Relaxed structures from a DFT study of Ru(CO)4 adsorbed on Al-terminated RuAl(100) precovered with 3.7 C2H5 per nm²

They can include metastable forms and reference structures, such as a clean host or a free molecule. Learned potentials proposed many of the starting structures, and made any amorphous part.

A slab (Al48C12H20O4Ru37), relaxed in rev-vdW-DF2 with the first 48 atoms held:
121
Lattice="10.7907 0 0 -4.1503 9.9606 0 0 0 27.5" pbc="T T F"
Al 0 0 6
Al 4.15 0.83 6
Al 8.3 1.66 6
Al 1.66 2.49 6
Al 5.81 3.32 6
Al -0.83 4.15 6
Al 3.32 4.98 6
Al 7.471 5.81 6
Al 0.83 6.64 6
Al 4.98 7.471 6
Al -1.66 8.3 6
Al 2.49 9.131 6
Ru 2.075 0.415 7.496
Ru 6.225 1.245 7.496
Ru -0.415 2.075 7.496
Ru 3.735 2.905 7.496
Ru 7.886 3.735 7.496
Ru 1.245 4.565 7.496
Ru 5.395 5.395 7.496
Ru -1.245 6.225 7.496
Ru 2.905 7.056 7.496
Ru 7.055 7.886 7.496
Ru 0.415 8.716 7.496
Ru 4.565 9.546 7.496
Al 0 0 8.993
Al 4.15 0.83 8.993
Al 8.3 1.66 8.993
Al 1.66 2.49 8.993
Al 5.81 3.32 8.993
Al -0.83 4.15 8.993
Al 3.32 4.98 8.993
Al 7.471 5.81 8.993
Al 0.83 6.64 8.993
Al 4.98 7.471 8.993
Al -1.66 8.3 8.993
Al 2.49 9.131 8.993
Ru 2.075 0.415 10.489
Ru 6.225 1.245 10.489
Ru -0.415 2.075 10.489
Ru 3.735 2.905 10.489
Ru 7.886 3.735 10.489
Ru 1.245 4.565 10.489
Ru 5.395 5.395 10.489
Ru -1.245 6.225 10.489
Ru 2.905 7.056 10.489
Ru 7.055 7.886 10.489
Ru 0.415 8.716 10.489
Ru 4.565 9.546 10.489
Al 4.098 0.825 11.949
Al 10.778 0.025 12.021
Al 8.333 1.652 11.991
Al 1.649 2.47 12.009
Al 5.826 3.349 11.967
Al -0.826 4.133 11.986
Al 3.326 4.999 11.975
Al 7.461 5.811 11.98
Al 0.865 6.635 11.966
Al 5.002 7.456 11.99
Al -1.69 8.331 11.985
Al 2.488 9.1 11.975
Ru 6.163 1.209 13.395
Ru 3.757 2.921 13.498
Ru 7.925 3.722 13.537
Ru 1.258 4.533 13.507
Ru 5.4 5.41 13.545
Ru -1.24 6.291 13.453
Ru 0.386 8.71 13.488
Ru 4.543 9.484 13.516
Ru 2.057 0.413 13.556
Ru 2.957 7.095 13.554
Ru 7.057 7.896 13.561
Ru -0.437 2.099 13.723
Al 0.863 6.638 14.734
Al 4.136 0.826 14.764
Al 8.064 1.523 14.788
Al 5.851 3.29 14.784
Al 3.321 5 14.805
Al 7.503 5.8 14.794
Al -0.783 4.336 14.857
Al 6.656 9.9 14.932
Al 2.417 9.125 15.035
Al 1.78 2.504 15.062
Al 5.014 7.451 15.139
Al -1.664 8.314 15.1
C 9.953 1.991 15.707
O -0.375 0.997 16.442
Ru 8.407 3.325 16.628
H 4.218 0.35 16.878
H 3.583 4.337 16.899
C 2.044 2.764 17.05
C 2.03 9.332 17.012
C 5.178 7.651 17.138
C -1.637 8.001 17.094
H 5.587 1.48 17.181
H -2.145 7.022 17.222
H 1.938 4.941 17.293
H 1.615 8.364 17.349
H 5.219 8.748 17.286
C 5.203 0.469 17.402
H 2.716 1.959 17.395
C 6.832 4.1 17.427
H 6.188 7.299 17.419
H -0.59 7.797 17.395
C 2.635 4.104 17.454
C -1.092 4.443 17.492
H 1.1 2.597 17.591
H 2.964 9.456 17.579
H 3.135 7.01 17.684
H -3.331 9.17 17.867
H 2.371 0.021 18.04
C 8.324 1.978 17.981
O 5.966 4.402 18.139
C 4.149 7.051 18.108
C -2.266 8.997 18.076
O -0.391 5.028 18.207
H 4.421 6.029 18.387
H 4.914 0.456 18.468
H 2.955 4.158 18.508
O 8.367 1.233 18.858
H 4.078 7.632 19.042
H -2.198 8.642 19.119

A slab (Al48C12H20O4Ru37), relaxed in rev-vdW-DF2 with the first 48 atoms held:
121
Lattice="10.7907 0 0 -4.1503 9.9606 0 0 0 27.5" pbc="T T F"
Al 0 0 6
Al 4.15 0.83 6
Al 8.3 1.66 6
Al 1.66 2.49 6
Al 5.81 3.32 6
Al -0.83 4.15 6
Al 3.32 4.98 6
Al 7.471 5.81 6
Al 0.83 6.64 6
Al 4.98 7.471 6
Al -1.66 8.3 6
Al 2.49 9.131 6
Ru 2.075 0.415 7.496
Ru 6.225 1.245 7.496
Ru -0.415 2.075 7.496
Ru 3.735 2.905 7.496
Ru 7.886 3.735 7.496
Ru 1.245 4.565 7.496
Ru 5.395 5.395 7.496
Ru -1.245 6.225 7.496
Ru 2.905 7.056 7.496
Ru 7.055 7.886 7.496
Ru 0.415 8.716 7.496
Ru 4.565 9.546 7.496
Al 0 0 8.993
Al 4.15 0.83 8.993
Al 8.3 1.66 8.993
Al 1.66 2.49 8.993
Al 5.81 3.32 8.993
Al -0.83 4.15 8.993
Al 3.32 4.98 8.993
Al 7.471 5.81 8.993
Al 0.83 6.64 8.993
Al 4.98 7.471 8.993
Al -1.66 8.3 8.993
Al 2.49 9.131 8.993
Ru 2.075 0.415 10.489
Ru 6.225 1.245 10.489
Ru -0.415 2.075 10.489
Ru 3.735 2.905 10.489
Ru 7.886 3.735 10.489
Ru 1.245 4.565 10.489
Ru 5.395 5.395 10.489
Ru -1.245 6.225 10.489
Ru 2.905 7.056 10.489
Ru 7.055 7.886 10.489
Ru 0.415 8.716 10.489
Ru 4.565 9.546 10.489
Al 10.778 0.028 12.024
Al 4.097 0.826 11.951
Al 8.333 1.65 11.996
Al 1.648 2.469 12.011
Al 5.827 3.344 11.967
Al -0.827 4.129 11.987
Al 3.322 4.994 11.97
Al 7.464 5.811 11.977
Al 0.861 6.633 11.963
Al 5.001 7.463 11.989
Al -1.688 8.332 11.988
Al 2.494 9.104 11.976
Ru 6.162 1.208 13.402
Ru 3.758 2.919 13.499
Ru 7.924 3.72 13.542
Ru 1.252 4.53 13.506
Ru 5.401 5.411 13.526
Ru -1.24 6.283 13.452
Ru 2.954 7.089 13.54
Ru 0.392 8.71 13.483
Ru 4.55 9.486 13.531
Ru 2.054 0.418 13.565
Ru 7.06 7.899 13.557
Ru -0.437 2.099 13.736
Al 0.862 6.636 14.728
Al 4.136 0.822 14.768
Al 8.062 1.52 14.8
Al 5.848 3.297 14.785
Al 3.322 5.002 14.786
Al 7.498 5.8 14.788
Al -0.791 4.332 14.868
Al 6.656 9.904 14.95
Al 2.426 9.113 15.028
Al 1.786 2.515 15.077
Al 5.005 7.473 15.128
Al -1.653 8.304 15.083
C 9.948 1.999 15.722
O -0.368 1.01 16.459
Ru 8.385 3.307 16.645
H 4.21 0.204 16.881
H 3.551 4.458 16.872
C 2.08 9.294 17.009
C 2.068 2.839 17.06
H 6.401 6.879 17.091
C 5.31 7.104 17.089
C -1.602 8.012 17.077
H 5.521 1.393 17.209
H -2.05 7.01 17.232
H 1.887 5.023 17.259
H 4.841 6.124 17.271
C 5.184 0.363 17.413
H 2.783 2.072 17.41
C 2.612 4.212 17.435
H -0.547 7.885 17.39
H 1.784 8.296 17.387
C 6.754 3.958 17.459
C -1.141 4.465 17.502
H 3.023 9.529 17.519
H 1.14 2.643 17.62
H -3.382 9.076 17.778
H 2.243 0.062 17.916
C 8.341 2.006 18.037
C -2.309 9.003 18.005
H 5.27 9.057 18.112
O 5.865 4.152 18.18
O -0.44 5.04 18.224
C 5.002 8.006 18.287
H 4.894 0.323 18.478
H 2.941 4.295 18.486
H 3.933 7.978 18.536
O 8.372 1.315 18.957
H -2.228 8.712 19.067
H 5.547 7.678 19.188

A slab (Al48C12H20O4Ru37), relaxed in rev-vdW-DF2 with the first 48 atoms held:
121
Lattice="10.7907 0 0 -4.1503 9.9606 0 0 0 27.5" pbc="T T F"
Al 0 0 6
Al 4.15 0.83 6
Al 8.3 1.66 6
Al 1.66 2.49 6
Al 5.81 3.32 6
Al -0.83 4.15 6
Al 3.32 4.98 6
Al 7.471 5.81 6
Al 0.83 6.64 6
Al 4.98 7.471 6
Al -1.66 8.3 6
Al 2.49 9.131 6
Ru 2.075 0.415 7.496
Ru 6.225 1.245 7.496
Ru -0.415 2.075 7.496
Ru 3.735 2.905 7.496
Ru 7.886 3.735 7.496
Ru 1.245 4.565 7.496
Ru 5.395 5.395 7.496
Ru -1.245 6.225 7.496
Ru 2.905 7.056 7.496
Ru 7.055 7.886 7.496
Ru 0.415 8.716 7.496
Ru 4.565 9.546 7.496
Al 0 0 8.993
Al 4.15 0.83 8.993
Al 8.3 1.66 8.993
Al 1.66 2.49 8.993
Al 5.81 3.32 8.993
Al -0.83 4.15 8.993
Al 3.32 4.98 8.993
Al 7.471 5.81 8.993
Al 0.83 6.64 8.993
Al 4.98 7.471 8.993
Al -1.66 8.3 8.993
Al 2.49 9.131 8.993
Ru 2.075 0.415 10.489
Ru 6.225 1.245 10.489
Ru -0.415 2.075 10.489
Ru 3.735 2.905 10.489
Ru 7.886 3.735 10.489
Ru 1.245 4.565 10.489
Ru 5.395 5.395 10.489
Ru -1.245 6.225 10.489
Ru 2.905 7.056 10.489
Ru 7.055 7.886 10.489
Ru 0.415 8.716 10.489
Ru 4.565 9.546 10.489
Al 0.017 0.034 12.026
Al 4.094 0.817 11.964
Al 8.323 1.653 11.989
Al 1.646 2.468 12.018
Al 5.818 3.346 11.965
Al -0.827 4.133 11.986
Al 3.327 4.97 11.968
Al 7.468 5.816 11.974
Al 0.852 6.646 11.963
Al 4.999 7.467 11.985
Al -1.69 8.339 11.996
Al 2.491 9.102 11.958
Ru 6.137 1.218 13.4
Ru 3.754 2.877 13.515
Ru 7.917 3.725 13.53
Ru 1.252 4.543 13.502
Ru 5.405 5.41 13.513
Ru -1.24 6.291 13.455
Ru 2.948 7.044 13.511
Ru 0.368 8.733 13.524
Ru 4.584 9.505 13.512
Ru 2.099 0.432 13.6
Ru 7.052 7.899 13.558
Ru -0.452 2.1 13.719
Al 0.857 6.652 14.74
Al 8.039 1.533 14.791
Al 5.84 3.308 14.788
Al 3.34 4.959 14.781
Al 7.498 5.799 14.789
Al 2.472 9.109 14.752
Al -0.792 4.33 14.855
Al -4.098 9.922 14.952
Al 4.163 0.826 15.079
Al 1.759 2.527 15.083
Al 4.995 7.458 15.091
Al -1.685 8.309 15.107
C 9.921 2.011 15.703
O -0.394 1.032 16.447
Ru 8.357 3.342 16.624
H 6.642 0.03 16.911
H 3.57 4.333 16.891
C 4.585 0.797 17.056
C 1.885 2.927 17.067
C 5.09 7.147 17.071
C -1.776 8.015 17.101
H 1.982 5.119 17.211
H -2.154 6.979 17.218
H 4.628 6.164 17.256
H 6.164 6.982 17.285
H 1.254 8.742 17.267
H 4.85 1.82 17.382
C 6.748 4.037 17.441
C 2.592 4.225 17.429
H 2.415 2.088 17.539
H 0.882 2.917 17.516
C -1.173 4.517 17.465
H -0.752 7.974 17.517
C 1.538 9.793 17.458
H 3.677 0.535 17.618
H 7.082 8.885 17.654
H 1.786 0.032 17.879
H 4.836 9.178 17.866
C 8.315 2.063 18.039
H 3.416 8.133 18.049
C -2.653 8.935 17.956
C 4.515 8.148 18.073
O 5.884 4.29 18.173
O -0.487 5.127 18.174
H 2.892 4.301 18.489
H 1.829 9.853 18.521
O 8.348 1.39 18.973
H -2.621 8.664 19.025
H 4.813 7.918 19.11

A slab (Al48C12H20O4Ru37), relaxed in rev-vdW-DF2 with the first 48 atoms held:
121
Lattice="10.7907 0 0 -4.1503 9.9606 0 0 0 27.5" pbc="T T F"
Al 0 0 6
Al 4.15 0.83 6
Al 8.3 1.66 6
Al 1.66 2.49 6
Al 5.81 3.32 6
Al -0.83 4.15 6
Al 3.32 4.98 6
Al 7.471 5.81 6
Al 0.83 6.64 6
Al 4.98 7.471 6
Al -1.66 8.3 6
Al 2.49 9.131 6
Ru 2.075 0.415 7.496
Ru 6.225 1.245 7.496
Ru -0.415 2.075 7.496
Ru 3.735 2.905 7.496
Ru 7.886 3.735 7.496
Ru 1.245 4.565 7.496
Ru 5.395 5.395 7.496
Ru -1.245 6.225 7.496
Ru 2.905 7.056 7.496
Ru 7.055 7.886 7.496
Ru 0.415 8.716 7.496
Ru 4.565 9.546 7.496
Al 0 0 8.993
Al 4.15 0.83 8.993
Al 8.3 1.66 8.993
Al 1.66 2.49 8.993
Al 5.81 3.32 8.993
Al -0.83 4.15 8.993
Al 3.32 4.98 8.993
Al 7.471 5.81 8.993
Al 0.83 6.64 8.993
Al 4.98 7.471 8.993
Al -1.66 8.3 8.993
Al 2.49 9.131 8.993
Ru 2.075 0.415 10.489
Ru 6.225 1.245 10.489
Ru -0.415 2.075 10.489
Ru 3.735 2.905 10.489
Ru 7.886 3.735 10.489
Ru 1.245 4.565 10.489
Ru 5.395 5.395 10.489
Ru -1.245 6.225 10.489
Ru 2.905 7.056 10.489
Ru 7.055 7.886 10.489
Ru 0.415 8.716 10.489
Ru 4.565 9.546 10.489
Al 8.285 1.641 11.946
Al 4.133 0.863 12.008
Al 1.691 2.5 12.017
Al 5.773 3.308 11.989
Al -0.794 4.166 11.981
Al 3.301 4.953 12.012
Al 7.471 5.839 11.961
Al 0.839 6.608 11.983
Al 4.999 7.469 11.97
Al -1.651 8.291 11.976
Al 2.489 9.147 11.986
Al 6.632 9.95 11.977
Ru 7.87 3.742 13.433
Ru 2.056 0.364 13.505
Ru 6.223 1.258 13.506
Ru -0.447 2.053 13.453
Ru 5.396 5.371 13.496
Ru -1.24 6.237 13.523
Ru 2.908 7.096 13.492
Ru 7.097 7.939 13.532
Ru 0.422 8.708 13.485
Ru 4.556 9.534 13.51
Ru 1.278 4.531 13.665
Ru 3.755 2.906 13.75
Al 8.287 1.652 14.739
Al 7.465 5.844 14.75
Al -0.935 4.122 14.797
Al 0.831 6.67 14.794
Al 5.019 7.468 14.758
Al 4.196 0.706 14.87
Al 1.493 2.334 14.865
Al 3.39 5.142 14.907
Al 2.485 9.151 15.043
Al 10.749 0.002 15.061
Al 5.955 3.373 15.067
Al -1.628 8.296 15.074
C 3.509 2.72 15.778
O 4.022 1.673 16.428
Ru 2.107 3.912 16.821
O -0.934 4.016 16.846
H 7.645 5.527 16.827
C 6.332 3.751 17.031
C 0.263 4.088 16.993
H 0.396 6.978 17.009
C 10.619 0.103 17.07
C -1.351 8.347 17.076
C 2.341 9.167 17.05
H 5.94 5.903 17.239
H 4.929 8.498 17.18
H 7.901 0.898 17.254
H 10.021 0.996 17.33
H 7.148 3.074 17.331
H 1.281 9.041 17.316
H -0.917 9.332 17.327
C 6.742 5.169 17.398
H 2.843 8.262 17.429
H 0.826 0.286 17.501
H 5.463 3.461 17.646
C -0.491 7.228 17.649
H -2.325 8.331 17.586
C 3.076 5.357 17.672
H -1.06 6.295 17.749
H 6.549 7.965 17.665
C 5.853 8.816 17.704
C 7.017 0.452 17.76
H 6.244 1.228 17.791
C 2.288 2.67 18.268
O 3.6 6.15 18.336
H 7.082 5.275 18.445
H -0.047 7.464 18.631
H 7.338 0.255 18.797
H 5.564 8.948 18.761
O 2.407 1.944 19.151

A slab (Al48C12H20O4Ru37), relaxed in rev-vdW-DF2 with the first 48 atoms held:
121
Lattice="10.7907 0 0 -4.1503 9.9606 0 0 0 27.5" pbc="T T F"
Al 0 0 6
Al 4.15 0.83 6
Al 8.3 1.66 6
Al 1.66 2.49 6
Al 5.81 3.32 6
Al -0.83 4.15 6
Al 3.32 4.98 6
Al 7.471 5.81 6
Al 0.83 6.64 6
Al 4.98 7.471 6
Al -1.66 8.3 6
Al 2.49 9.131 6
Ru 2.075 0.415 7.496
Ru 6.225 1.245 7.496
Ru -0.415 2.075 7.496
Ru 3.735 2.905 7.496
Ru 7.886 3.735 7.496
Ru 1.245 4.565 7.496
Ru 5.395 5.395 7.496
Ru -1.245 6.225 7.496
Ru 2.905 7.056 7.496
Ru 7.055 7.886 7.496
Ru 0.415 8.716 7.496
Ru 4.565 9.546 7.496
Al 0 0 8.993
Al 4.15 0.83 8.993
Al 8.3 1.66 8.993
Al 1.66 2.49 8.993
Al 5.81 3.32 8.993
Al -0.83 4.15 8.993
Al 3.32 4.98 8.993
Al 7.471 5.81 8.993
Al 0.83 6.64 8.993
Al 4.98 7.471 8.993
Al -1.66 8.3 8.993
Al 2.49 9.131 8.993
Ru 2.075 0.415 10.489
Ru 6.225 1.245 10.489
Ru -0.415 2.075 10.489
Ru 3.735 2.905 10.489
Ru 7.886 3.735 10.489
Ru 1.245 4.565 10.489
Ru 5.395 5.395 10.489
Ru -1.245 6.225 10.489
Ru 2.905 7.056 10.489
Ru 7.055 7.886 10.489
Ru 0.415 8.716 10.489
Ru 4.565 9.546 10.489
Al 8.289 1.661 11.948
Al 4.129 0.85 12.002
Al 1.669 2.493 12.009
Al 5.785 3.303 11.962
Al -0.791 4.168 11.988
Al 3.307 4.958 12.003
Al 7.474 5.837 11.977
Al 0.819 6.612 11.992
Al 5.003 7.475 11.963
Al -1.641 8.298 11.986
Al 2.483 9.136 11.969
Al 6.639 9.948 11.986
Ru 7.888 3.772 13.45
Ru 2.049 0.364 13.522
Ru 6.231 1.216 13.495
Ru -0.453 2.05 13.478
Ru 5.414 5.382 13.483
Ru -1.282 6.245 13.545
Ru 2.902 7.1 13.473
Ru 7.113 7.904 13.534
Ru 0.432 8.716 13.517
Ru 4.554 9.555 13.487
Ru 3.71 2.897 13.689
Ru 1.283 4.542 13.656
Al 5.016 7.481 14.717
Al 8.282 1.677 14.761
Al 5.911 3.311 14.757
Al -0.915 4.144 14.808
Al 0.817 6.669 14.791
Al 4.193 0.726 14.879
Al 1.477 2.34 14.885
Al 3.413 5.152 14.874
Al 7.434 5.835 15.052
Al -1.625 8.305 15.091
Al 2.513 9.129 15.072
Al 6.591 9.928 15.06
C 3.506 2.784 15.735
O 4.087 1.786 16.4
Ru 2.137 3.979 16.797
O -0.883 4.272 16.841
H 5.763 3.888 16.91
H 8.66 1.222 16.955
C 0.314 4.302 16.987
C 7.113 5.634 17.041
H 0.43 7.163 16.987
C 10.516 0.011 17.069
C -1.415 8.392 17.098
C 2.693 9.001 17.074
H 6.35 6.384 17.322
H 3.78 8.95 17.268
H -1.159 9.439 17.343
H 7.446 3.493 17.378
H 2.322 8.006 17.37
H 6.05 8.956 17.377
H 0.712 0.157 17.537
C 6.653 4.251 17.488
C 9.551 1.052 17.619
H 8.017 5.905 17.607
H -2.396 8.216 17.567
H 6.487 1.123 17.697
H -0.756 2.03 17.733
C 3.235 5.331 17.653
C -0.389 7.442 17.703
H 5.109 0.062 17.946
C 6.207 0.097 17.984
H -0.843 6.492 18.012
C 2.226 2.678 18.205
O 3.858 6.062 18.298
H 6.302 4.209 18.535
H 9.106 0.78 18.591
H 0.146 7.858 18.572
H 2.35 9.923 19.04
O 2.29 1.913 19.062

A slab (Al48C12H20O4Ru37), relaxed in rev-vdW-DF2 with the first 48 atoms held:
121
Lattice="10.7907 0 0 -4.1503 9.9606 0 0 0 32.5" pbc="T T F"
Al 0 0 6
Al 4.15 0.83 6
Al 8.3 1.66 6
Al 1.66 2.49 6
Al 5.81 3.32 6
Al -0.83 4.15 6
Al 3.32 4.98 6
Al 7.471 5.81 6
Al 0.83 6.64 6
Al 4.98 7.471 6
Al -1.66 8.3 6
Al 2.49 9.131 6
Ru 2.075 0.415 7.496
Ru 6.225 1.245 7.496
Ru -0.415 2.075 7.496
Ru 3.735 2.905 7.496
Ru 7.886 3.735 7.496
Ru 1.245 4.565 7.496
Ru 5.395 5.395 7.496
Ru -1.245 6.225 7.496
Ru 2.905 7.056 7.496
Ru 7.055 7.886 7.496
Ru 0.415 8.716 7.496
Ru 4.565 9.546 7.496
Al 0 0 8.993
Al 4.15 0.83 8.993
Al 8.3 1.66 8.993
Al 1.66 2.49 8.993
Al 5.81 3.32 8.993
Al -0.83 4.15 8.993
Al 3.32 4.98 8.993
Al 7.471 5.81 8.993
Al 0.83 6.64 8.993
Al 4.98 7.471 8.993
Al -1.66 8.3 8.993
Al 2.49 9.131 8.993
Ru 2.075 0.415 10.489
Ru 6.225 1.245 10.489
Ru -0.415 2.075 10.489
Ru 3.735 2.905 10.489
Ru 7.886 3.735 10.489
Ru 1.245 4.565 10.489
Ru 5.395 5.395 10.489
Ru -1.245 6.225 10.489
Ru 2.905 7.056 10.489
Ru 7.055 7.886 10.489
Ru 0.415 8.716 10.489
Ru 4.565 9.546 10.489
Al 4.141 0.836 11.976
Al 8.294 1.669 11.977
Al 1.66 2.49 11.969
Al 5.816 3.311 11.976
Al -0.82 4.144 11.974
Al 3.329 4.993 11.992
Al 7.459 5.819 11.994
Al 0.82 6.644 11.977
Al 4.98 7.473 11.983
Al -1.65 8.299 11.978
Al 2.501 9.122 11.995
Al 6.631 9.946 11.994
Ru 2.042 0.407 13.521
Ru 6.224 1.209 13.531
Ru -0.409 2.043 13.514
Ru 3.728 2.935 13.516
Ru 7.889 3.769 13.527
Ru 1.279 4.575 13.517
Ru 5.398 5.387 13.528
Ru -1.278 6.209 13.525
Ru 2.893 7.051 13.533
Ru 7.069 7.89 13.534
Ru 0.445 8.733 13.528
Ru 4.559 9.56 13.533
Al 4.12 0.85 14.778
Al 8.298 1.683 14.787
Al 1.657 2.491 14.784
Al 5.815 3.3 14.771
Al -0.797 4.13 14.77
Al 0.804 6.638 14.783
Al 4.98 7.473 14.752
Al -1.636 8.301 14.786
Al 3.344 5.004 15.08
Al 7.436 5.83 15.084
Al 2.521 9.106 15.089
Al 6.617 9.935 15.083
C 10.645 0.042 17.097
C 3.36 4.85 17.095
C 7.437 5.92 17.1
C 2.489 8.983 17.106
H 8.771 1.193 17.194
H 1.299 7.134 17.216
H 2.198 2.99 17.261
H -2.156 7.754 17.279
H 4.339 4.42 17.38
H 6.467 6.344 17.421
H 3.463 8.575 17.438
H 6.097 9.029 17.445
H 6.591 0.043 17.532
H 0.871 0.111 17.527
H -0.556 2.162 17.483
H 1.246 4.465 17.542
H 7.455 4.89 17.505
H 3.348 5.862 17.541
H -1.232 6.258 17.532
H 0.371 8.614 17.536
C 9.783 1.172 17.664
C 2.239 4.011 17.708
C -2.212 6.73 17.714
C 1.356 8.142 17.691
H 9.596 1.083 18.748
H 2.349 3.851 18.795
H -2.311 6.88 18.803
H 1.463 7.946 18.773
O -1.3 9.923 19.947
C -0.656 9.808 20.897
O 3.043 9.931 21.013
C 6.182 0.075 21.56
Ru 0.379 9.89 22.525
C -0.811 8.751 23.518
C 5.216 0.814 24.104
O -1.387 7.927 24.083
O 5.539 1.469 24.994

A slab (Al48C8H20Ru36), relaxed in rev-vdW-DF2 with the first 48 atoms held:
112
Lattice="10.7907 0 0 -4.1503 9.9606 0 0 0 27.5" pbc="T T F"
Al 0 0 6
Al 4.15 0.83 6
Al 8.3 1.66 6
Al 1.66 2.49 6
Al 5.81 3.32 6
Al -0.83 4.15 6
Al 3.32 4.98 6
Al 7.471 5.81 6
Al 0.83 6.64 6
Al 4.98 7.471 6
Al -1.66 8.3 6
Al 2.49 9.131 6
Ru 2.075 0.415 7.496
Ru 6.225 1.245 7.496
Ru -0.415 2.075 7.496
Ru 3.735 2.905 7.496
Ru 7.886 3.735 7.496
Ru 1.245 4.565 7.496
Ru 5.395 5.395 7.496
Ru -1.245 6.225 7.496
Ru 2.905 7.056 7.496
Ru 7.055 7.886 7.496
Ru 0.415 8.716 7.496
Ru 4.565 9.546 7.496
Al 0 0 8.993
Al 4.15 0.83 8.993
Al 8.3 1.66 8.993
Al 1.66 2.49 8.993
Al 5.81 3.32 8.993
Al -0.83 4.15 8.993
Al 3.32 4.98 8.993
Al 7.471 5.81 8.993
Al 0.83 6.64 8.993
Al 4.98 7.471 8.993
Al -1.66 8.3 8.993
Al 2.49 9.131 8.993
Ru 2.075 0.415 10.489
Ru 6.225 1.245 10.489
Ru -0.415 2.075 10.489
Ru 3.735 2.905 10.489
Ru 7.886 3.735 10.489
Ru 1.245 4.565 10.489
Ru 5.395 5.395 10.489
Ru -1.245 6.225 10.489
Ru 2.905 7.056 10.489
Ru 7.055 7.886 10.489
Ru 0.415 8.716 10.489
Ru 4.565 9.546 10.489
Al 10.781 0.001 11.989
Al 4.142 0.826 11.982
Al 8.313 1.642 11.977
Al 1.663 2.467 11.992
Al 5.801 3.314 11.97
Al -0.834 4.155 11.964
Al 3.319 4.995 11.971
Al 7.473 5.816 11.965
Al 0.85 6.644 11.975
Al 4.99 7.476 11.993
Al -1.665 8.317 12.001
Al 2.48 9.13 11.996
Ru 6.234 1.23 13.518
Ru -0.393 2.091 13.526
Ru 3.706 2.906 13.521
Ru 7.882 3.725 13.503
Ru 1.25 4.538 13.494
Ru 5.391 5.408 13.501
Ru -1.238 6.255 13.506
Ru 7.063 7.892 13.528
Ru 0.404 8.708 13.53
Ru 2.067 0.407 13.566
Ru 2.943 7.102 13.553
Ru 4.532 9.498 13.561
Al 4.147 0.83 14.784
Al 8.324 1.64 14.775
Al 5.788 3.319 14.762
Al -0.831 4.181 14.771
Al 3.312 5.001 14.769
Al 7.472 5.812 14.752
Al 0.862 6.621 14.755
Al 6.616 9.957 14.789
Al 1.656 2.492 15.08
Al 5.021 7.445 15.093
Al -1.659 8.293 15.088
Al 2.441 9.141 15.092
H 4.392 0.341 17.062
C 1.508 2.682 17.091
C 5.091 7.162 17.098
C -1.679 7.994 17.087
C 2.203 9.291 17.1
H -0.365 3.834 17.166
H 4.231 5.141 17.153
H -2.108 6.98 17.226
H 1.097 4.829 17.346
H 6.125 6.857 17.349
H 5.771 1.427 17.385
H -0.636 7.907 17.449
H 1.081 1.741 17.477
H 2.523 2.749 17.527
H 3.063 6.44 17.512
H 1.858 8.31 17.476
C 5.384 0.411 17.576
C 0.663 3.848 17.603
H 4.94 8.125 17.617
H -3.459 9.187 17.553
H 3.187 9.459 17.574
C 4.111 6.128 17.654
H 2.221 0.007 17.986
C -2.443 8.996 17.952
H 5.137 0.348 18.65
H 0.51 3.833 18.697
H 4.243 5.926 18.732
H -2.576 8.659 18.994
